Relaxed structures: P42/mnm IrO2(100) on Pnma Zr3N4(100)

5 cells of IrO2(100) on 2 of Zr3N4(100), with [001] along [010]; the film is strained by +3.8% and −3.2% in the plane and +0.6% along its normal. The learned potential PET-MAD placed the film on the substrate, for up to three pairs of terminations. DFT then relaxed up to 6 Å on each side of the interface, with the rest of the substrate held and the rest of the film rigid, and the same atoms of each slab alone.

The strained slab of P42/mnm IrO2(100) alone (30 Ir and 60 O atoms), relaxed in r2SCAN+rVV10:
90
Lattice="3.2794 0 0 0 21.6267 0 0 0 26.88" pbc="T T F"
O 2.457 1.809 6.936
O 2.457 6.134 6.936
O 2.457 10.459 6.936
O 2.457 14.785 6.936
O 2.457 19.11 6.936
Ir 0.817 2.499 7.817
Ir 0.817 6.824 7.817
Ir 0.817 11.149 7.817
Ir 0.817 15.475 7.817
Ir 0.817 19.8 7.817
O 2.457 3.391 8.621
O 2.457 7.716 8.621
O 2.456 12.042 8.621
O 2.456 16.367 8.622
O 2.457 20.692 8.621
O 0.817 1.256 9.277
O 0.817 5.582 9.277
O 0.817 9.907 9.277
O 0.817 14.232 9.277
O 0.818 18.558 9.277
Ir 2.457 0.369 10.056
Ir 2.457 4.694 10.056
Ir 2.456 9.02 10.056
Ir 2.456 13.345 10.056
Ir 2.457 17.67 10.056
O 0.817 3.854 10.878
O 0.817 8.18 10.878
O 0.817 12.505 10.878
O 0.818 16.83 10.878
O 0.817 21.156 10.878
O 2.458 1.693 11.502
O 2.458 6.019 11.502
O 2.458 10.344 11.502
O 2.457 14.669 11.502
O 2.457 18.995 11.502
Ir 0.818 2.538 12.318
Ir 0.818 6.863 12.318
Ir 0.818 11.188 12.318
Ir 0.818 15.514 12.318
Ir 0.818 19.839 12.318
O 2.457 3.395 13.119
O 2.457 7.721 13.119
O 2.457 12.046 13.119
O 2.457 16.371 13.119
O 2.457 20.697 13.119
O 0.819 1.229 13.767
O 0.819 5.555 13.767
O 0.819 9.88 13.767
O 0.819 14.205 13.767
O 0.819 18.53 13.767
Ir 2.458 0.367 14.569
Ir 2.458 4.692 14.569
Ir 2.458 9.018 14.569
Ir 2.458 13.343 14.569
Ir 2.458 17.669 14.569
O 0.817 3.841 15.39
O 0.817 8.166 15.39
O 0.817 12.492 15.39
O 0.817 16.817 15.39
O 0.817 21.142 15.39
O 2.456 1.68 16.011
O 2.456 6.006 16.011
O 2.456 10.331 16.011
O 2.456 14.656 16.011
O 2.456 18.982 16.011
Ir 0.818 2.53 16.837
Ir 0.818 6.856 16.837
Ir 0.818 11.181 16.837
Ir 0.818 15.506 16.837
Ir 0.818 19.831 16.837
O 2.457 3.396 17.644
O 2.457 7.722 17.644
O 2.457 12.047 17.644
O 2.457 16.372 17.644
O 2.457 20.698 17.644
O 0.814 1.232 18.273
O 0.814 5.557 18.273
O 0.814 9.883 18.273
O 0.814 14.208 18.273
O 0.814 18.533 18.273
Ir 2.453 0.321 19.085
Ir 2.453 4.646 19.085
Ir 2.453 8.972 19.085
Ir 2.453 13.297 19.085
Ir 2.453 17.622 19.085
O 0.815 4.057 20.021
O 0.815 8.382 20.021
O 0.815 12.707 20.021
O 0.815 17.033 20.021
O 0.815 21.358 20.021

The interface (30 Ir, 80 N, 60 O and 60 Zr atoms), relaxed in r2SCAN+rVV10:
230
Lattice="3.2794 0 0 0 21.6267 0 0 0 51.2" pbc="T T F"
N 0.824 2.45 6.662
N 0.824 13.264 6.662
Zr 2.46 3.729 6.929
Zr 2.46 14.542 6.929
N 0.824 5.266 7.636
N 0.824 16.079 7.636
Zr 2.45 0.949 7.87
N 0.811 10.53 7.883
Zr 2.45 11.762 7.87
N 0.811 21.343 7.883
Zr 2.459 6.614 8.51
Zr 2.459 17.428 8.51
N 2.463 2.999 8.907
N 2.463 13.812 8.907
N 0.821 7.79 9.09
N 0.821 18.604 9.09
Zr 0.823 4.029 9.729
Zr 0.823 14.842 9.729
Zr 0.815 9.835 9.831
Zr 0.815 20.648 9.831
N 2.453 0.337 9.959
N 2.453 11.15 9.959
N 2.46 5.618 10.345
N 2.46 16.431 10.345
Zr 0.818 7.105 11.289
N 2.459 8.489 11.322
Zr 0.818 17.918 11.289
N 2.459 19.303 11.322
N 0.822 3.067 11.569
N 0.822 13.881 11.569
Zr 2.461 1.533 11.665
Zr 2.461 12.346 11.665
N 0.82 0.197 12.488
N 0.82 11.01 12.488
Zr 2.46 4.395 12.842
Zr 2.46 15.208 12.842
N 0.82 5.709 12.884
N 0.82 16.522 12.884
Zr 2.46 9.468 13.214
Zr 2.46 20.281 13.214
N 2.46 2.443 13.839
N 2.46 13.256 13.839
N 0.82 8.371 13.938
N 0.82 19.184 13.938
Zr 0.82 1.345 14.563
Zr 0.82 12.159 14.563
N 2.46 5.105 14.894
Zr 0.82 6.418 14.935
N 2.46 15.918 14.894
Zr 0.82 17.232 14.935
N 2.46 10.616 15.289
N 2.46 21.43 15.289
Zr 0.82 9.216 16.149
Zr 0.82 20.029 16.149
N 2.46 7.728 16.201
N 2.46 18.541 16.201
N 0.82 2.321 16.458
Zr 2.46 3.809 16.511
N 0.82 13.134 16.458
Zr 2.46 14.623 16.511
N 0.82 5.21 17.37
N 0.82 16.023 17.37
Zr 2.46 1.012 17.724
Zr 2.46 11.825 17.724
N 0.82 10.511 17.766
N 0.82 21.325 17.766
Zr 2.46 6.752 18.096
Zr 2.46 17.565 18.096
N 2.46 2.964 18.721
N 2.46 13.777 18.721
N 0.82 7.849 18.82
N 0.82 18.663 18.82
Zr 0.82 4.061 19.445
Zr 0.82 14.875 19.445
N 2.46 0.302 19.776
Zr 0.82 9.802 19.818
N 2.46 11.116 19.776
Zr 0.82 20.615 19.818
N 2.46 5.604 20.171
N 2.46 16.417 20.171
Zr 0.82 7.004 21.031
Zr 0.82 17.818 21.031
N 2.46 8.492 21.083
N 2.46 19.306 21.083
N 0.82 3.086 21.341
N 0.82 13.899 21.341
Zr 2.46 1.597 21.393
Zr 2.46 12.411 21.393
N 0.82 0.197 22.253
N 0.82 11.01 22.253
Zr 2.46 4.395 22.606
N 0.82 5.709 22.648
Zr 2.46 15.208 22.606
N 0.82 16.522 22.648
Zr 2.46 9.468 22.979
Zr 2.46 20.281 22.979
N 2.46 2.443 23.604
N 2.46 13.256 23.604
N 0.82 8.371 23.703
N 0.82 19.184 23.703
Zr 0.82 1.345 24.328
Zr 0.82 12.159 24.328
N 2.46 5.105 24.658
Zr 0.82 6.418 24.7
N 2.46 15.918 24.658
Zr 0.82 17.232 24.7
N 2.46 10.616 25.054
N 2.46 21.43 25.054
N 2.443 7.724 25.913
Zr 0.811 9.26 25.898
N 2.467 18.526 25.875
Zr 0.83 20.008 26.055
N 0.824 13.145 26.183
Zr 2.462 14.609 26.221
N 0.821 2.365 26.25
Zr 2.462 3.86 26.3
N 0.811 5.25 27.06
N 0.825 16.019 27.125
Zr 2.472 1.124 27.517
N 0.837 10.514 27.471
Zr 2.475 11.828 27.47
Zr 2.399 6.726 27.657
Zr 2.473 17.685 27.838
N 0.832 21.531 27.773
N 0.832 18.932 28.135
N 2.467 13.813 28.383
N 0.791 7.797 28.494
N 2.47 2.956 28.658
Zr 0.826 14.868 29.015
N 2.486 11.255 29.448
Zr 0.853 10.074 29.594
N 2.475 16.363 29.671
Zr 0.846 3.693 29.752
Zr 0.842 20.458 29.769
N 2.434 5.353 30.354
N 2.48 18.803 30.394
N 2.484 0.102 30.463
Zr 0.507 7.127 30.457
Zr 0.839 17.319 30.796
N 2.414 8.653 30.861
O 0.853 2.268 31.227
O 0.839 15.116 31.355
O 0.819 10.758 31.666
O 0.845 20.018 31.88
Ir 2.494 1.267 32.047
O 0.921 6.788 32.341
Ir 2.479 14.332 32.34
Ir 2.45 9.871 32.446
Ir 2.485 18.965 32.383
Ir 2.541 5.664 32.56
O 0.846 17.785 32.929
O 0.857 0.52 32.997
O 0.887 4.602 33.041
O 0.841 13.473 33.145
O 0.818 9.107 33.314
O 2.508 2.555 33.665
O 2.49 15.739 33.663
O 2.481 11.318 33.822
O 2.494 19.963 34.049
O 2.513 6.819 34.163
Ir 0.871 3.39 34.532
Ir 0.846 12.189 34.607
Ir 0.852 16.527 34.553
Ir 0.856 20.944 34.651
Ir 0.856 7.822 34.77
O 2.496 0.182 35.403
O 2.509 4.272 35.391
O 2.488 13.046 35.413
O 2.492 17.378 35.397
O 2.496 8.719 35.492
O 0.855 15.213 36.028
O 0.86 2.215 36.072
O 0.855 10.89 36.071
O 0.857 19.594 36.101
O 0.864 6.496 36.151
Ir 2.498 1.389 36.891
Ir 2.501 5.64 36.888
Ir 2.498 10.041 36.891
Ir 2.495 14.359 36.858
Ir 2.497 18.685 36.867
O 0.858 0.513 37.682
O 0.858 4.839 37.682
O 0.858 9.164 37.682
O 0.858 13.489 37.682
O 0.858 17.815 37.682
O 2.499 2.679 38.331
O 2.499 7.005 38.331
O 2.499 11.33 38.331
O 2.499 15.655 38.331
O 2.499 19.981 38.331
Ir 0.859 3.541 39.132
Ir 0.859 7.867 39.132
Ir 0.859 12.192 39.132
Ir 0.859 16.517 39.132
Ir 0.859 20.843 39.132
O 2.497 0.068 39.953
O 2.497 4.393 39.953
O 2.497 8.718 39.953
O 2.497 13.043 39.953
O 2.497 17.369 39.953
O 0.857 2.228 40.575
O 0.857 6.554 40.575
O 0.857 10.879 40.575
O 0.857 15.204 40.575
O 0.857 19.529 40.575
Ir 2.498 1.378 41.4
Ir 2.498 5.704 41.4
Ir 2.498 10.029 41.4
Ir 2.498 14.354 41.4
Ir 2.498 18.68 41.4
O 0.858 0.512 42.208
O 0.858 4.838 42.208
O 0.858 9.163 42.208
O 0.858 13.488 42.208
O 0.858 17.814 42.208
O 2.494 2.676 42.837
O 2.494 7.002 42.837
O 2.494 11.327 42.837
O 2.494 15.652 42.837
O 2.494 19.978 42.837
Ir 0.854 3.588 43.648
Ir 0.854 7.913 43.648
Ir 0.854 12.238 43.648
Ir 0.854 16.564 43.648
Ir 0.854 20.889 43.648
O 2.495 4.177 44.584
O 2.495 8.503 44.584
O 2.495 12.828 44.584
O 2.495 17.153 44.584
O 2.495 21.479 44.584

The interface (30 Ir, 80 N, 60 O and 60 Zr atoms), relaxed in r2SCAN+rVV10:
230
Lattice="3.2794 0 0 0 21.6267 0 0 0 51.84" pbc="T T F"
N 2.456 7.894 6.668
N 2.456 18.707 6.668
Zr 0.817 8.92 7.139
Zr 0.817 19.733 7.139
N 0.836 0.218 7.521
N 0.836 11.032 7.521
N 0.819 5.283 8.095
N 0.819 16.097 8.095
Zr 2.474 1.109 8.341
Zr 2.458 6.509 8.342
Zr 2.474 11.922 8.341
Zr 2.458 17.323 8.342
N 0.817 8.097 9.08
N 0.817 18.91 9.08
N 2.455 2.812 9.428
N 2.455 13.626 9.428
Zr 0.815 4.086 9.772
Zr 0.815 14.899 9.772
N 2.468 0.166 10.145
N 2.468 10.979 10.145
Zr 0.829 9.7 10.433
Zr 0.829 20.514 10.433
N 2.457 5.658 10.575
N 2.457 16.471 10.575
Zr 0.816 6.895 11.41
Zr 0.816 17.709 11.41
N 2.458 8.456 11.52
N 2.458 19.269 11.52
Zr 2.46 1.676 11.753
N 0.819 3.135 11.818
Zr 2.46 12.489 11.753
N 0.819 13.949 11.818
N 0.82 0.197 12.669
N 0.82 11.01 12.669
Zr 2.46 4.395 13.023
Zr 2.46 15.208 13.023
N 0.82 5.709 13.065
N 0.82 16.522 13.065
Zr 2.46 9.468 13.395
Zr 2.46 20.281 13.395
N 2.46 2.443 14.02
N 2.46 13.256 14.02
N 0.82 8.371 14.119
N 0.82 19.184 14.119
Zr 0.82 1.345 14.744
Zr 0.82 12.159 14.744
N 2.46 5.105 15.075
Zr 0.82 6.418 15.116
N 2.46 15.918 15.075
Zr 0.82 17.232 15.116
N 2.46 10.616 15.47
N 2.46 21.43 15.47
Zr 0.82 9.216 16.33
Zr 0.82 20.029 16.33
N 2.46 7.728 16.382
N 2.46 18.541 16.382
N 0.82 2.321 16.639
N 0.82 13.134 16.639
Zr 2.46 3.809 16.692
Zr 2.46 14.623 16.692
N 0.82 5.21 17.551
N 0.82 16.023 17.551
Zr 2.46 1.012 17.905
N 0.82 10.511 17.947
Zr 2.46 11.825 17.905
N 0.82 21.325 17.947
Zr 2.46 6.752 18.278
Zr 2.46 17.565 18.278
N 2.46 2.964 18.902
N 2.46 13.777 18.902
N 0.82 7.849 19.002
N 0.82 18.663 19.002
Zr 0.82 4.061 19.626
Zr 0.82 14.875 19.626
N 2.46 0.302 19.957
Zr 0.82 9.802 19.999
N 2.46 11.116 19.957
Zr 0.82 20.615 19.999
N 2.46 5.604 20.352
N 2.46 16.417 20.352
Zr 0.82 7.004 21.212
Zr 0.82 17.818 21.212
N 2.46 8.492 21.265
N 2.46 19.306 21.265
N 0.82 3.086 21.522
N 0.82 13.899 21.522
Zr 2.46 1.597 21.574
Zr 2.46 12.411 21.574
N 0.82 0.197 22.434
N 0.82 11.01 22.434
Zr 2.46 4.395 22.788
N 0.82 5.709 22.829
Zr 2.46 15.208 22.788
N 0.82 16.522 22.829
Zr 2.46 9.468 23.16
Zr 2.46 20.281 23.16
N 2.46 2.443 23.785
N 2.46 13.256 23.785
N 0.82 8.371 23.884
N 0.82 19.184 23.884
Zr 0.82 1.345 24.509
Zr 0.82 12.159 24.509
N 2.46 5.105 24.839
N 2.46 15.918 24.839
Zr 0.82 6.418 24.881
Zr 0.82 17.232 24.881
N 2.46 10.616 25.235
N 2.46 21.43 25.235
N 2.508 7.673 26.009
Zr 0.82 9.156 26.121
N 2.448 18.547 26.206
Zr 0.772 19.968 26.228
N 0.874 2.347 26.343
Zr 2.543 3.86 26.395
N 0.909 13.251 26.381
Zr 2.618 14.678 26.636
N 0.919 5.178 27.208
Zr 2.297 1.048 27.422
Zr 2.068 11.81 27.592
N 0.849 16.06 27.55
N 0.423 10.568 27.653
N 0.647 21.451 27.875
Zr 2.6 6.776 27.981
Zr 2.458 17.546 28.219
N 0.98 8.035 28.347
N 2.65 2.712 28.701
N 0.877 18.849 28.682
N 2.682 13.645 28.783
Zr 1.023 4.411 29.341
Zr 0.349 9.485 29.617
N 2.651 5.569 29.659
N 1.914 10.768 29.803
Zr 0.231 20.383 29.813
Zr 0.842 15.176 29.918
N 2.363 16.53 30.151
Zr 3.008 12.43 30.488
N 1.746 0.009 30.592
Zr 2.909 1.855 30.592
N 1.365 3.155 31.023
N 1.448 13.388 31.282
O 0.024 8.185 31.384
O 0.098 19.762 31.79
O 0.28 15.4 31.969
O 3.274 11.178 32.213
O 3.122 2.228 32.599
Ir 1.916 16.373 32.564
Ir 1.748 20.71 32.594
Ir 1.694 8.146 32.661
Ir 1.597 12.183 32.917
Ir 1.479 3.363 32.951
O 0.201 17.342 33.323
O 3.157 4.456 33.366
O 0.087 21.529 33.496
O 0.043 8.601 33.718
O 3.251 13.062 33.654
O 1.61 6.543 33.871
O 1.744 19.449 34.098
O 1.72 15.309 34.226
O 1.66 10.836 34.329
O 1.613 2.217 34.476
Ir 3.243 5.765 34.835
Ir 0.103 18.581 34.866
Ir 0.009 1.203 35.038
Ir 0.041 14.4 35.01
Ir 0.028 9.966 35.083
O 1.618 4.868 35.707
O 1.726 17.757 35.723
O 1.652 0.316 35.76
O 1.684 13.535 35.828
O 1.665 9.135 35.867
O 0.004 2.594 36.439
O 0.016 6.987 36.371
O 0.051 15.672 36.442
O 0.041 19.843 36.41
O 0.031 11.323 36.453
Ir 1.654 3.499 37.203
Ir 1.665 7.793 37.237
Ir 1.673 12.163 37.245
Ir 1.683 16.492 37.234
Ir 1.667 20.727 37.23
O 0.029 0.015 38.034
O 0.029 4.34 38.034
O 0.029 8.666 38.034
O 0.029 12.991 38.034
O 0.029 17.317 38.034
O 1.67 2.175 38.683
O 1.67 6.5 38.683
O 1.67 10.825 38.683
O 1.67 15.15 38.683
O 1.67 19.476 38.683
Ir 0.029 1.312 39.484
Ir 0.029 5.638 39.484
Ir 0.029 9.963 39.484
Ir 0.029 14.288 39.484
Ir 0.029 18.614 39.484
O 1.668 0.461 40.306
O 1.668 4.786 40.306
O 1.668 9.112 40.306
O 1.668 13.437 40.306
O 1.668 17.762 40.306
O 0.028 2.626 40.927
O 0.028 6.951 40.927
O 0.028 11.276 40.927
O 0.028 15.602 40.927
O 0.028 19.927 40.927
Ir 1.668 3.476 41.752
Ir 1.668 7.801 41.752
Ir 1.668 12.126 41.752
Ir 1.668 16.451 41.752
Ir 1.668 20.777 41.752
O 0.028 0.016 42.56
O 0.028 4.342 42.56
O 0.028 8.667 42.56
O 0.028 12.992 42.56
O 0.028 17.318 42.56
O 1.665 2.177 43.189
O 1.665 6.503 43.189
O 1.665 10.828 43.189
O 1.665 15.153 43.189
O 1.665 19.479 43.189
Ir 0.025 1.266 44.001
Ir 0.025 5.592 44.001
Ir 0.025 9.917 44.001
Ir 0.025 14.242 44.001
Ir 0.025 18.568 44.001
O 1.665 0.677 44.936
O 1.665 5.002 44.936
O 1.665 9.327 44.936
O 1.665 13.653 44.936
O 1.665 17.978 44.936
